Relaxed point defects in Al2SiTe (I-42d)

Each is one defect in a periodic cell, named by the atoms that it adds and removes. Nearby atoms may have rearranged, and its site needn't be the most stable one. Unless it was free, the lattice is the bulk crystal's, which may come from another functional.

Be in place of one Al atom (Al23BeSi12Te12, charge -1), relaxed in r2SCAN:
48
Lattice="2.979 -8.9369 -5.9568 2.979 8.9369 -5.9568 8.9369 -2.979 5.9568" pbc="T T T"
Si 5.947 -2.98 -8.93
Al 7.462 -1.731 -7.484
Al 4.519 1.798 -7.497
Al 4.487 -4.219 -7.413
Si 8.92 -2.974 -5.972
Te 5.951 -0.007 -5.954
Te 11.901 0 -5.965
Si 3.004 2.981 -5.983
Te 5.88 -6.02 -5.88
Si 3.081 -8.795 -5.83
Be 4.272 -7.446 -4.46
Al 7.684 -4.489 -4.507
Al 13.73 -4.416 -4.477
Al 4.184 -1.491 -4.462
Al 10.151 -1.497 -4.472
Al 7.711 1.492 -4.474
Al 4.194 4.484 -4.472
Te 5.886 -8.878 -3.054
Si 3.075 -6.09 -3.109
Si 8.916 -5.954 -2.989
Te 5.95 -2.985 -2.98
Te 11.912 -2.979 -2.972
Si 2.968 0.001 -2.969
Si 8.933 0.001 -2.983
Te 5.948 2.982 -2.97
Al 7.409 -7.198 -1.519
Al 4.414 -4.788 -1.538
Al 10.418 -4.745 -1.499
Al 7.435 -1.214 -1.492
Al 4.427 1.245 -1.456
Al 10.427 1.226 -1.493
Al 7.452 4.748 -1.489
Al 10.471 -10.731 -1.435
Al 1.452 -1.159 -1.432
Si 5.939 -5.951 -0.018
Si 11.904 -5.963 -0.001
Te 2.984 -2.981 -0.004
Te 8.939 -2.976 0
Si 5.947 0.008 -0.001
Te 8.957 2.995 0.009
Al 10.734 -7.488 1.509
Al 7.165 -4.475 1.489
Al 4.721 -1.461 1.522
Al 10.715 -1.475 1.484
Al 7.177 1.496 1.491
Te 8.948 -5.952 2.991
Si 5.978 -2.965 2.992
Te 8.941 0.002 2.98

Be in place of one Al atom (Al23BeSi12Te12, charge +1), loosely relaxed in r2SCAN:
48
Lattice="2.979 -8.9369 -5.9568 2.979 8.9369 -5.9568 8.9369 -2.979 5.9568" pbc="T T T"
Si 5.992 -2.998 -8.867
Te 8.903 -0.029 -8.891
Si 5.963 2.873 -8.948
Al 4.337 -4.297 -7.529
Al 7.447 -1.75 -7.37
Al 4.466 1.817 -7.378
Te 5.202 -6.693 -6.074
Si 8.967 -2.969 -5.935
Te 5.976 0.016 -5.937
Te 11.91 -0.001 -5.941
Si 2.973 3.03 -5.92
Si 8.909 2.987 -5.922
Al 4.235 -1.551 -4.585
Al 10.164 -1.455 -4.424
Al 7.693 1.515 -4.408
Al 4.23 4.498 -4.445
Al 13.89 -4.25 -4.318
Al 7.928 -4.255 -4.206
Be 4.306 -7.481 -3.993
Si 2.994 -0.08 -3.14
Te 5.923 -2.987 -2.963
Si 8.92 -6.019 -2.949
Te 11.949 -2.936 -2.939
Si 8.937 0.031 -2.942
Te 5.9 2.983 -2.893
Al 10.41 -10.601 -1.556
Al 1.569 -1.255 -1.584
Al 4.423 -4.797 -1.484
Al 10.432 -4.754 -1.5
Al 7.43 -1.195 -1.487
Al 4.37 1.078 -1.547
Al 10.431 1.263 -1.457
Al 7.467 4.744 -1.473
Al 7.399 -7.197 -1.442
Si 0.242 0.263 -0.151
Si 11.901 -6.029 -0.034
Te 3 -2.963 0.004
Te 8.932 -2.986 -0.032
Si 5.938 0.055 -0.023
Te 9.079 3.141 0.028
Al 10.688 -1.497 1.437
Al 7.181 1.61 1.377
Al 10.728 -7.497 1.513
Al 7.187 -4.461 1.487
Al 4.755 -1.444 1.503
Te 8.845 0.021 2.806
Te 8.951 -5.969 2.973
Si 5.957 -2.973 2.975

One interstitial H atom (Al24HSi12Te12, charge +1), loosely relaxed in r2SCAN:
49
Lattice="2.979 -8.9369 -5.9568 2.979 8.9369 -5.9568 8.9369 -2.979 5.9568" pbc="T T T"
Si 5.967 -2.961 -8.967
Te 9.026 -0.048 -8.882
Al 4.501 -4.189 -7.447
Al 7.443 -1.77 -7.443
Al 4.501 1.76 -7.441
Te 5.982 -5.977 -5.963
Si 3.004 -2.98 -5.973
Si 8.93 -2.994 -5.964
Te 5.979 -0.004 -5.962
Si 2.999 2.991 -5.981
Te 11.921 0.006 -5.926
Si 3.153 8.819 -5.828
Al 7.731 -4.481 -4.463
Al 4.231 -1.502 -4.483
Al 10.127 -1.498 -4.473
Al 7.727 1.5 -4.474
Al 4.203 4.476 -4.485
Al 4.348 -7.469 -4.358
Al 13.577 -4.466 -4.426
Si 3.018 -5.98 -2.979
Si 8.958 -5.97 -2.988
Te 5.98 -2.982 -2.986
Te 11.901 -2.954 -2.971
Si 3.027 0.021 -3.021
Si 8.945 0.014 -2.991
Te 5.961 2.988 -2.991
Si 8.958 5.874 -2.991
Al 10.3 -10.531 -1.652
Al 1.563 -1.233 -1.572
Al 7.473 -7.157 -1.48
Al 10.439 -4.754 -1.497
Al 4.493 -4.729 -1.499
Al 7.47 -1.223 -1.505
Al 4.496 1.215 -1.496
Al 10.447 1.217 -1.51
Al 7.439 4.719 -1.478
H 11.527 -10.714 -0.426
Si 5.968 -5.953 -0.007
Te 2.999 -2.969 -0.001
Te 8.96 -2.987 -0.015
Si 5.981 -0.014 -0.015
Te 8.945 2.972 -0.014
Al 10.731 -1.498 1.442
Al 10.765 -7.459 1.483
Al 7.242 -4.501 1.462
Al 4.792 -1.507 1.484
Al 7.179 1.489 1.466
Te 8.977 0.02 2.931
Te 8.984 -5.979 2.959

One interstitial H atom (Al24HSi12Te12, charge -1), loosely relaxed in r2SCAN:
49
Lattice="2.979 -8.9369 -5.9568 2.979 8.9369 -5.9568 8.9369 -2.979 5.9568" pbc="T T T"
Si 6.001 -2.952 -8.972
Si 6.01 2.945 -8.908
Al 4.511 -4.2 -7.522
Al 7.427 -1.7 -7.431
Al 4.53 1.731 -7.414
Te 5.966 -5.952 -5.985
Si 8.944 -2.955 -5.991
Si 3.002 3.002 -5.997
Si 14.86 -2.942 -5.946
Te 5.939 -0.032 -5.907
Al 4.211 -7.446 -4.471
Al 7.734 -4.457 -4.51
Al 13.667 -4.446 -4.464
Al 10.19 -1.448 -4.535
Al 7.714 1.461 -4.522
Al 4.222 4.495 -4.505
Al 3.858 -1.833 -4.176
H 2.978 -2.991 -3.225
Te 5.977 -8.923 -2.986
Si 8.919 -5.962 -3.022
Te 6.002 -3.025 -2.968
Te 11.914 -2.949 -2.993
Si 8.948 -0.001 -3.013
Si 2.936 0.058 -2.975
Te 5.97 2.991 -3.011
Al 10.413 -4.72 -1.565
Al 10.388 -10.634 -1.458
Al 7.491 -7.193 -1.467
Al 4.523 -4.775 -1.475
Al 1.458 -1.155 -1.471
Al 7.466 -1.218 -1.52
Al 4.48 1.228 -1.52
Al 10.435 1.226 -1.526
Al 7.452 4.764 -1.523
Si 11.932 -5.949 -0.166
Te 8.991 -8.871 0.049
Si 6.003 -5.965 0.022
Te 3 -2.96 -0.036
Te 8.953 -2.979 -0.018
Si 5.968 0.002 -0.035
Te 8.94 2.988 -0.02
Al 10.707 -1.457 1.448
Al 7.185 -4.447 1.494
Al 4.74 -1.473 1.471
Al 7.179 1.497 1.46
Al 11.01 -7.136 1.737
Te 8.939 0.009 2.942
Te 8.919 -5.89 3.004
Si 5.973 -2.942 2.964

One interstitial F atom (Al24FSi12Te12, charge -1), loosely relaxed in r2SCAN:
49
Lattice="2.979 -8.9369 -5.9568 2.979 8.9369 -5.9568 8.9369 -2.979 5.9568" pbc="T T T"
Si 5.968 -2.968 -8.934
Al 4.525 1.782 -7.455
Al 4.488 -4.188 -7.423
Al 7.454 -1.748 -7.442
Si 8.939 -2.988 -5.974
Te 5.96 -0.005 -5.963
Te 5.992 -5.931 -5.939
Si 3.011 -2.967 -5.932
Si 3.075 2.965 -5.932
Al 4.225 -7.426 -4.479
Al 13.695 -4.428 -4.45
Al 10.187 -1.493 -4.529
Al 7.715 1.52 -4.529
Al 7.721 -4.417 -4.414
Al 4.242 -1.51 -4.415
Al 4.234 4.478 -4.45
Si 8.954 0.015 -3.129
Te 5.97 -8.92 -2.959
Si 3.018 -5.932 -2.994
Te 11.929 -2.949 -2.966
Si 3.002 -0.015 -2.95
Te 5.982 2.978 -2.967
Si 8.953 -5.924 -2.948
Te 6.027 -2.91 -2.919
Te 11.893 2.934 -2.899
Al 10.458 -10.68 -1.49
Al 7.463 -7.146 -1.468
Al 4.521 -4.687 -1.533
Al 10.457 -4.734 -1.459
Al 1.487 -1.243 -1.501
Al 4.464 1.23 -1.473
Al 7.469 4.759 -1.493
Al 7.714 -0.965 -1.269
Al 10.199 0.982 -1.264
F 8.961 0.001 -0.196
Te 8.976 -8.917 -0.007
Si 5.967 -5.911 -0.008
Te 3.002 -2.979 0.014
Si 0.029 0.013 -0.001
Si 5.915 0.039 0.034
Te 8.991 -3.041 0.057
Te 8.93 3.062 0.051
Al 10.692 -7.395 1.532
Al 7.228 -4.504 1.54
Al 4.746 -1.481 1.5
Al 10.76 -1.505 1.504
Al 7.165 1.522 1.517
Si 5.987 -2.967 2.975
Te 8.971 0.014 3.003

One interstitial F atom (Al24FSi12Te12, charge +1), loosely relaxed in r2SCAN:
49
Lattice="2.979 -8.9369 -5.9568 2.979 8.9369 -5.9568 8.9369 -2.979 5.9568" pbc="T T T"
Si 5.886 -3.108 -9.057
Si 5.904 2.879 -8.843
Al 7.61 -1.91 -7.951
Al 4.472 -4.226 -7.414
Al 4.26 1.778 -7.389
F 4.686 0.6 -6.165
Te 5.969 -5.968 -5.941
Si 3.018 -2.979 -5.932
Si 8.948 2.955 -5.925
Te 6.84 -0.824 -5.754
Si 8.757 -2.812 -5.734
Al 4.168 -7.447 -4.457
Al 13.699 -4.445 -4.532
Al 4.361 -1.503 -4.536
Al 4.214 4.407 -4.541
Al 10.285 -1.421 -4.381
Al 7.917 1.408 -4.408
Al 7.625 -4.512 -4.339
Te 6.068 -8.908 -3.078
Si 3.097 0.01 -3.066
Si 8.961 -5.984 -2.951
Te 11.923 -3.029 -2.992
Te 5.971 2.962 -3.029
Si 9.047 -0.012 -2.854
Te 5.913 -3.067 -2.832
Al 1.585 -1.189 -1.55
Al 7.273 4.903 -1.577
Al 10.443 -10.676 -1.488
Al 10.433 -4.757 -1.453
Al 7.494 -1.262 -1.466
Al 4.498 1.233 -1.508
Al 7.483 -7.176 -1.443
Al 4.408 -4.823 -1.411
Al 10.355 1.419 -1.442
Si 0.057 0.006 -0.054
Si 6.023 0.037 -0.055
Te 8.991 -8.924 0.023
Te 2.989 -2.976 0
Te 8.936 -3.005 0.048
Si 11.752 0.123 -0.022
Te 8.79 3.16 -0.012
Al 4.816 -1.463 1.393
Al 7.157 -4.478 1.534
Al 10.719 -1.47 1.479
Al 7.193 1.492 1.494
Al 10.764 -7.455 1.563
Te 8.962 -5.922 2.989
Si 5.934 -2.919 2.982
Te 8.951 -0.003 2.977

One interstitial Cl atom (Al24ClSi12Te12, charge +1), relaxed in r2SCAN:
49
Lattice="2.979 -8.9369 -5.9568 2.979 8.9369 -5.9568 8.9369 -2.979 5.9568" pbc="T T T"
Si 6.002 -3.033 -8.934
Te 8.881 0.048 -8.929
Al 7.457 -1.764 -7.453
Al 4.577 1.648 -7.457
Al 4.491 -4.173 -7.412
Te 5.952 -5.936 -5.921
Si 8.899 -2.909 -5.906
Te 5.982 -0.07 -5.94
Te 5.931 5.906 -5.884
Si 3.437 2.519 -5.499
Al 4.148 -7.402 -4.459
Al 13.735 -4.488 -4.459
Al 10.227 -1.468 -4.474
Al 7.713 1.478 -4.523
Al 7.719 -4.445 -4.44
Al 4.196 -1.52 -4.433
Al 4.451 4.327 -4.174
Si 2.912 -5.896 -2.989
Si 8.931 -5.937 -2.956
Te 11.946 -2.99 -2.973
Si 8.894 -0.031 -3.037
Te 5.959 -2.966 -2.944
Si 3.008 -0.076 -2.887
Te 6.148 2.906 -2.771
Al 9.97 1.781 -1.936
Al 10.424 -10.673 -1.508
Al 7.413 -7.143 -1.496
Al 4.417 -4.716 -1.494
Al 10.427 -4.715 -1.485
Al 7.402 -1.15 -1.482
Al 1.477 -1.243 -1.415
Al 4.449 1.224 -1.418
Al 7.433 4.891 -1.431
Cl 11.582 1.413 -0.433
Te 8.932 -2.898 -0.055
Si 11.894 -11.887 0.004
Te 8.925 -8.912 -0.027
Si 5.911 -5.926 -0.03
Si 11.906 -5.937 0.001
Si 5.925 0.004 0.045
Te 8.807 3.15 0.059
Al 7.085 -4.313 1.356
Al 10.638 -7.41 1.455
Al 4.672 -1.454 1.516
Al 7.136 1.497 1.516
Al 10.614 -1.623 1.651
Te 8.883 -5.724 2.763
Si 5.927 -2.915 2.97
Te 8.953 0.037 2.983

One interstitial Cl atom (Al24ClSi12Te12, atomic moments summing to 0.3 μB), relaxed in r2SCAN:
49
Lattice="2.979 -8.9369 -5.9568 2.979 8.9369 -5.9568 8.9369 -2.979 5.9568" pbc="T T T"
Si 6.02 -3.02 -8.969
Te 8.912 0.007 -8.919
Al 4.527 -4.175 -7.456
Al 4.546 1.687 -7.484
Al 7.412 -1.741 -7.438
Si 3.027 -2.952 -6.002
Te 5.956 -5.947 -5.925
Si 8.85 -2.887 -5.893
Te 5.963 -0.009 -5.939
Si 8.898 2.977 -5.944
Te 5.96 5.896 -5.914
Si 3.341 2.616 -5.595
Al 4.178 -7.459 -4.463
Al 13.694 -4.507 -4.477
Al 4.209 -1.5 -4.45
Al 10.195 -1.463 -4.455
Al 7.7 -4.438 -4.417
Al 7.759 1.474 -4.433
Al 4.429 4.344 -4.243
Si 2.973 -5.932 -3.002
Te 11.943 -2.989 -2.98
Si 8.953 -0.036 -2.965
Si 8.899 -5.936 -2.926
Te 5.954 -2.953 -2.926
Si 3.026 -0.041 -2.908
Si 8.911 5.973 -2.943
Te 6.11 2.937 -2.779
Al 9.814 2.054 -2.131
Al 10.432 -10.69 -1.496
Al 7.405 -7.16 -1.466
Al 4.462 -4.745 -1.488
Al 10.423 -4.71 -1.476
Al 1.51 -1.251 -1.456
Al 7.448 -1.156 -1.451
Al 4.471 1.23 -1.423
Al 7.392 4.891 -1.39
Cl 11.404 1.488 -0.444
Te 8.946 -8.928 -0.014
Te 8.903 -2.947 -0.006
Si 11.908 5.943 -0.011
Si 5.933 -0.006 0.053
Te 8.707 3.161 0.136
Al 10.757 -7.447 1.405
Al 7.098 -4.459 1.502
Al 4.715 -1.501 1.521
Al 10.614 -1.612 1.61
Al 7.101 1.493 1.558
Te 9.081 -5.788 2.713
Te 8.95 0.026 2.984

One interstitial Zn atom (Al24Si12Te12Zn, charge -2), loosely relaxed in r2SCAN:
49
Lattice="2.979 -8.9369 -5.9568 2.979 8.9369 -5.9568 8.9369 -2.979 5.9568" pbc="T T T"
Si 5.92 -3.092 -8.988
Te 8.908 -0.018 -8.922
Al 4.632 1.713 -7.675
Al 4.399 -4.251 -7.438
Al 7.406 -1.819 -7.449
Si 3.238 2.842 -6.127
Te 5.995 -5.974 -5.999
Te 5.964 -0.004 -6.011
Si 8.889 -2.948 -5.939
Te 11.815 -0.005 -5.856
Al 4.238 -7.475 -4.55
Al 13.639 -4.564 -4.499
Al 4.163 -1.446 -4.477
Al 7.748 1.479 -4.46
Al 4.309 4.409 -4.523
Al 7.728 -4.463 -4.445
Al 10.049 -1.477 -4.373
Si 3.103 -5.919 -3.123
Te 11.917 -3.004 -3.033
Te 5.974 -2.931 -2.992
Si 2.993 0.02 -2.963
Te 5.974 2.959 -3.007
Te 11.912 2.951 -2.964
Si 8.898 5.961 -2.97
Si 8.925 -5.933 -2.94
Si 8.915 0.041 -2.886
Al 7.431 -7.168 -1.463
Al 4.513 -4.726 -1.532
Al 10.412 -4.68 -1.46
Al 1.459 -1.194 -1.512
Al 4.494 1.223 -1.493
Al 7.333 4.83 -1.518
Al 7.448 -1.195 -1.406
Al 10.499 1.181 -1.388
Al 10.263 -10.727 -1.334
Te 3.007 -2.964 -0.055
Te 8.806 3.032 -0.063
Si 5.962 -5.924 0.016
Si 11.9 -5.928 -0.013
Si 5.939 0.027 0.041
Si 11.867 5.904 0.007
Te 8.996 -2.904 0.068
Zn 10.663 1.239 1.354
Al 10.691 -7.423 1.463
Al 7.202 -4.424 1.514
Al 4.732 -1.481 1.501
Al 10.894 -1.326 1.545
Al 7.14 1.505 1.555
Te 8.719 -0.057 3.156

One interstitial C atom (Al24CSi12Te12, charge +2), loosely relaxed in r2SCAN:
49
Lattice="2.979 -8.9369 -5.9568 2.979 8.9369 -5.9568 8.9369 -2.979 5.9568" pbc="T T T"
Si 5.884 -2.945 -8.883
Te 8.907 0.015 -8.907
Al 4.737 1.465 -7.728
Al 4.407 -4.22 -7.41
Al 7.458 -1.764 -7.436
Si 3.855 3.071 -5.951
Te 5.912 -5.945 -5.947
Si 8.903 -2.989 -5.932
Te 5.958 -0.035 -5.906
Te 11.862 0.007 -5.938
Si 8.908 2.989 -5.914
Al 4.203 -7.458 -4.47
Al 13.673 -4.473 -4.503
Al 4.074 -1.465 -4.466
Al 10.125 -1.487 -4.477
Al 7.637 -4.432 -4.447
Al 7.72 1.502 -4.433
Al 4.53 4.772 -4.198
Si 2.869 0.153 -3.111
Si 3.011 -5.863 -3.026
Si 8.838 -5.92 -2.964
Te 5.852 -2.951 -2.99
Te 11.871 -3.016 -2.994
Si 8.852 -0.081 -2.974
Si 8.916 5.967 -2.955
Te 5.994 2.969 -2.884
Te 11.85 2.879 -2.832
Al 1.418 -1.12 -1.572
Al 10.373 -10.674 -1.46
Al 7.399 -7.161 -1.458
Al 10.344 -4.754 -1.468
Al 7.342 -1.259 -1.48
Al 4.357 1.222 -1.496
Al 4.472 -4.707 -1.443
Al 7.469 4.77 -1.424
Al 10.189 1.07 -1.34
Si 11.885 -11.881 0.002
Si 11.845 -5.952 0.001
Te 8.837 -3.017 0.004
Te 3.019 -2.839 -0.042
C 11.072 -0.059 0.017
Si 5.902 0.047 -0.026
Te 8.896 2.965 0.068
Al 10.453 -1.366 1.384
Al 10.594 -7.416 1.49
Al 4.769 -1.422 1.536
Al 7.065 1.536 1.511
Al 7.146 -4.516 1.584
Te 8.824 0.058 2.997

One interstitial C atom (Al24CSi12Te12, charge +4), loosely relaxed in r2SCAN:
49
Lattice="2.979 -8.9369 -5.9568 2.979 8.9369 -5.9568 8.9369 -2.979 5.9568" pbc="T T T"
Si 5.755 -3.17 -9.156
Te 8.891 -0.029 -8.928
Si 5.892 3.035 -8.876
Al 7.448 -1.891 -7.605
Al 4.309 -4.358 -7.397
Al 4.456 1.852 -7.305
Si 8.873 -3.034 -5.976
Te 5.938 -0.067 -6.021
Si 8.919 2.978 -5.96
Te 5.862 -5.981 -5.912
Si 14.872 -2.964 -5.928
Te 11.877 -0.002 -5.939
Al 7.788 1.386 -4.555
Al 7.659 -4.504 -4.484
Al 13.504 -4.355 -4.521
Al 4.224 -1.513 -4.481
Al 10.142 -1.522 -4.515
Al 4.921 4.432 -4.472
Al 4.113 -7.471 -4.384
C 2.996 4.47 -4.43
Si 8.886 -5.961 -2.977
Te 5.968 -2.975 -3.001
Si 8.924 -0.088 -2.979
Si 2.969 -0.021 -3.003
Si 8.925 5.953 -2.992
Te 11.866 -2.894 -2.89
Te 6.102 2.808 -2.891
Al 10.263 1.376 -1.599
Al 7.429 -7.185 -1.48
Al 4.525 -4.735 -1.544
Al 10.368 -4.72 -1.52
Al 1.418 -1.19 -1.524
Al 7.404 -1.232 -1.487
Al 4.361 1.205 -1.456
Al 7.452 4.759 -1.516
Al 10.334 -10.718 -1.436
Te 3.125 -2.865 -0.101
Si 11.875 -5.899 -0.021
Te 8.895 -2.976 -0.007
Si 5.934 0.046 -0.026
Te 8.862 3.016 0.033
Si 11.629 0.273 0.243
Al 10.684 -7.463 1.447
Al 7.164 -4.488 1.482
Al 4.795 -1.413 1.514
Al 7.111 1.511 1.481
Al 10.521 -1.558 1.598
Te 8.942 -5.957 2.961
Te 8.805 -0.03 2.996

One interstitial C atom (Al24CSi12Te12), loosely relaxed in r2SCAN:
49
Lattice="2.979 -8.9369 -5.9568 2.979 8.9369 -5.9568 8.9369 -2.979 5.9568" pbc="T T T"
Si 5.982 -2.882 -8.763
Al 4.453 1.808 -7.45
Al 4.487 -4.234 -7.424
Al 7.448 -1.614 -7.335
Si 8.936 2.939 -5.952
Te 5.887 -6.013 -5.9
Si 8.889 -2.864 -5.864
Te 11.94 -0.042 -5.942
Te 5.957 0.102 -5.871
Al 7.692 -4.461 -4.464
Al 4.214 -1.488 -4.487
Al 4.235 4.813 -4.49
Al 4.093 -7.601 -4.437
Al 10.221 -1.47 -4.319
Al 7.768 1.536 -4.347
Te 5.845 3.056 -3.072
Te 5.98 -8.931 -2.965
Si 2.987 -5.956 -2.999
Si 8.931 -5.919 -2.952
Te 5.988 -2.929 -2.966
Te 11.982 -2.946 -2.952
Si 3.018 0.029 -3.019
Si 9.092 0.098 -2.813
Al 7.267 4.917 -1.562
Al 7.486 -7.186 -1.46
Al 4.524 -4.766 -1.527
Al 10.491 -4.669 -1.545
Al 1.535 -1.17 -1.539
Al 7.487 -1.144 -1.455
Al 4.426 1.292 -1.502
Al 10.421 -10.818 -1.436
Al 10.427 1.654 -1.382
Te 3.095 -2.944 -0.086
Te 8.609 3.109 -0.058
Si 11.922 -5.938 -0.026
Te 8.879 -3.01 -0.027
Si 5.924 0.051 -0.036
Si 11.862 5.721 0.027
Si 11.735 -0.108 0.062
C 11.591 1.685 0.272
Al 11.053 3.523 0.956
Al 10.722 -7.46 1.44
Al 7.134 -4.467 1.459
Al 4.761 -1.45 1.456
Al 7.089 1.491 1.512
Al 10.497 -1.581 1.564
Te 8.989 -5.877 2.872
Si 5.93 -2.963 2.947
Te 8.875 -0.006 3.024

One interstitial C atom (Al24CSi12Te12, charge -2), loosely relaxed in r2SCAN:
49
Lattice="2.979 -8.9369 -5.9568 2.979 8.9369 -5.9568 8.9369 -2.979 5.9568" pbc="T T T"
Te 8.936 -0.013 -8.908
Si 6.051 -2.957 -8.805
Al 4.372 1.855 -7.486
Al 4.506 -4.184 -7.44
Al 7.401 -1.655 -7.313
Si 2.999 -2.939 -5.992
Te 11.937 -0.037 -5.954
Te 5.912 -6 -5.905
Te 5.924 0.126 -5.904
Si 8.892 2.962 -5.947
Si 8.883 -2.84 -5.845
Si 2.963 2.921 -5.849
Al 4.104 -7.586 -4.461
Al 4.216 -1.463 -4.48
Al 4.067 4.55 -4.535
Al 7.706 -4.454 -4.441
Al 10.224 -1.478 -4.3
Al 7.734 1.541 -4.339
Si 2.967 -5.954 -3.03
Te 11.992 -2.987 -2.987
Si 3.027 0.009 -2.97
Si 8.904 5.959 -2.984
Si 8.911 -5.933 -2.916
Te 5.981 -2.927 -2.948
Si 9.059 0.106 -2.852
Te 5.975 3.048 -2.937
Al 10.452 -10.797 -1.472
Al 4.462 -4.751 -1.512
Al 10.474 -4.649 -1.528
Al 1.538 -1.225 -1.532
Al 4.49 1.287 -1.497
Al 7.292 4.895 -1.481
Al 7.438 -7.179 -1.443
Al 7.496 -1.13 -1.445
Al 10.377 1.616 -1.416
Te 3.016 -3.012 -0.024
Te 8.906 -2.961 0
Si 5.918 0.019 0.011
Te 8.583 3.143 0.027
Si 11.868 5.737 0.008
C 11.543 1.8 0.066
Al 11.104 3.504 0.917
Al 10.725 -7.427 1.417
Al 7.14 -4.435 1.429
Al 4.726 -1.506 1.461
Al 7.086 1.504 1.527
Al 10.666 -1.505 1.553
Te 8.977 -5.86 2.799
Te 8.918 0.012 3.006

One interstitial C atom (Al24CSi12Te12, charge -1, atomic moments summing to 0.4 μB), loosely relaxed in r2SCAN:
49
Lattice="2.979 -8.9369 -5.9568 2.979 8.9369 -5.9568 8.9369 -2.979 5.9568" pbc="T T T"
Si 5.879 -2.98 -8.948
Al 4.528 1.692 -7.584
Al 7.423 -1.779 -7.49
Al 4.477 -4.239 -7.395
Te 6.027 -6.009 -5.978
Te 5.887 -0.049 -6.029
Si 3.105 2.903 -6.046
Si 8.834 2.955 -5.995
Si 2.978 -3.012 -5.937
Si 8.854 -2.964 -5.938
Te 11.859 -0.008 -5.943
Al 7.569 1.491 -4.568
Al 4.229 -7.453 -4.519
Al 13.613 -4.437 -4.459
Al 10.079 -1.45 -4.472
Al 4.138 4.505 -4.494
Al 7.579 -4.368 -4.394
Al 4.137 -1.491 -4.441
Si 8.812 0.061 -3.098
Si 2.934 0.152 -3.069
Te 5.975 -8.973 -3.033
Si 3.029 -5.961 -3.041
Si 8.838 -5.891 -2.959
Te 11.819 -2.969 -2.974
Te 5.928 3.026 -3.015
Si 8.9 5.929 -2.959
Te 5.908 -2.862 -2.928
Te 11.891 2.898 -2.865
Al 4.477 -4.667 -1.567
Al 7.388 -7.182 -1.491
Al 10.404 -4.813 -1.457
Al 1.482 -1.159 -1.548
Al 4.588 1.156 -1.538
Al 7.377 4.781 -1.46
Al 10.36 -10.719 -1.44
Al 10.193 1.168 -1.449
Al 8.416 -0.826 -0.878
C 10.202 -0.298 -0.131
Si 6.163 -0.048 -0.052
Te 2.97 -2.938 -0.029
Te 8.853 3.054 0.03
Si 11.898 5.946 -0.001
Te 8.854 -3.289 0.153
Al 4.842 -1.485 1.427
Al 10.661 -7.466 1.496
Al 10.357 -1.431 1.468
Al 7.061 1.553 1.53
Al 7.058 -4.644 1.597
Te 8.783 0.053 3.118

One interstitial C atom (Al24CSi12Te12, charge +1, atomic moments summing to 0.4 μB), loosely relaxed in r2SCAN:
49
Lattice="2.979 -8.9369 -5.9568 2.979 8.9369 -5.9568 8.9369 -2.979 5.9568" pbc="T T T"
Si 5.933 -2.965 -8.896
Te 8.925 0.01 -8.928
Al 4.751 1.574 -7.625
Al 4.426 -4.186 -7.412
Al 7.487 -1.78 -7.439
Te 5.958 -5.929 -5.983
Si 8.935 -2.981 -5.924
Te 6 -0.064 -5.933
Te 11.869 0.012 -5.924
Si 3.692 2.97 -5.91
Si 8.902 2.984 -5.926
Al 4.242 -7.436 -4.517
Al 13.705 -4.448 -4.458
Al 4.087 -1.432 -4.488
Al 7.703 1.488 -4.46
Al 7.652 -4.419 -4.45
Al 10.154 -1.489 -4.449
Al 4.459 4.652 -4.29
Si 3.065 -5.9 -3.063
Si 2.868 0.173 -3.121
Si 8.846 -5.909 -2.959
Te 11.911 -2.979 -2.955
Te 5.852 -2.935 -2.997
Si 8.841 -0.068 -2.996
Si 8.922 5.971 -2.959
Te 6.033 2.976 -2.895
Te 11.848 2.862 -2.825
Al 1.438 -1.141 -1.577
Al 7.403 -7.163 -1.463
Al 4.469 -4.712 -1.469
Al 10.367 -4.735 -1.475
Al 7.355 -1.251 -1.484
Al 4.396 1.235 -1.528
Al 10.371 -10.681 -1.442
Al 7.476 4.772 -1.426
Al 10.101 1.075 -1.31
Si 11.908 -11.892 -0.006
Si 11.849 -5.943 0.01
Te 8.81 -3.045 0.011
Te 3.019 -2.865 -0.044
C 10.876 -0.059 0.046
Si 5.913 0.049 -0.027
Te 8.896 3.014 0.093
Al 10.37 -1.36 1.41
Al 10.627 -7.426 1.511
Al 4.766 -1.438 1.508
Al 7.069 1.549 1.507
Al 7.137 -4.543 1.593
Te 8.795 0.075 3.047

One interstitial C atom (Al24CSi12Te12, charge +3, atomic moments summing to 0.4 μB), loosely relaxed in r2SCAN:
49
Lattice="2.979 -8.9369 -5.9568 2.979 8.9369 -5.9568 8.9369 -2.979 5.9568" pbc="T T T"
Si 5.732 -3.22 -9.143
Te 8.9 -0.028 -8.948
Si 5.904 3.013 -8.89
Al 7.43 -1.906 -7.633
Al 4.274 -4.311 -7.395
Al 4.457 1.895 -7.276
Si 8.876 -3.013 -5.991
Te 5.937 -0.075 -6.032
Si 8.919 2.968 -5.961
Te 5.863 -5.957 -5.937
Si 14.875 -2.975 -5.924
Te 11.877 -0.005 -5.936
Al 7.789 1.366 -4.557
Al 7.668 -4.489 -4.497
Al 13.531 -4.378 -4.492
Al 4.198 -1.5 -4.49
Al 10.147 -1.532 -4.501
C 3.085 4.469 -4.462
Al 4.991 4.463 -4.477
Al 4.132 -7.458 -4.405
Si 8.877 -5.95 -2.981
Te 5.957 -2.974 -3.024
Si 8.928 -0.095 -2.974
Si 2.949 -0.002 -3.021
Te 11.893 2.959 -2.961
Te 11.883 -2.9 -2.879
Te 6.12 2.81 -2.889
Al 4.538 -4.752 -1.564
Al 7.425 -7.191 -1.484
Al 10.357 -4.716 -1.509
Al 1.413 -1.188 -1.529
Al 7.384 -1.23 -1.495
Al 4.344 1.22 -1.465
Al 10.256 1.335 -1.543
Al 7.46 4.769 -1.496
Al 10.338 -10.725 -1.424
Te 3.158 -2.853 -0.131
Si 11.837 -5.91 0.004
Te 8.863 -2.98 -0.009
Si 5.926 0.058 -0.039
Te 8.866 3.02 0.045
Si 11.676 0.23 0.246
Al 10.664 -7.46 1.482
Al 7.152 -4.498 1.496
Al 4.806 -1.405 1.517
Al 7.097 1.52 1.483
Al 10.489 -1.538 1.583
Si 5.95 -2.982 2.965
Te 8.788 -0.026 3.003
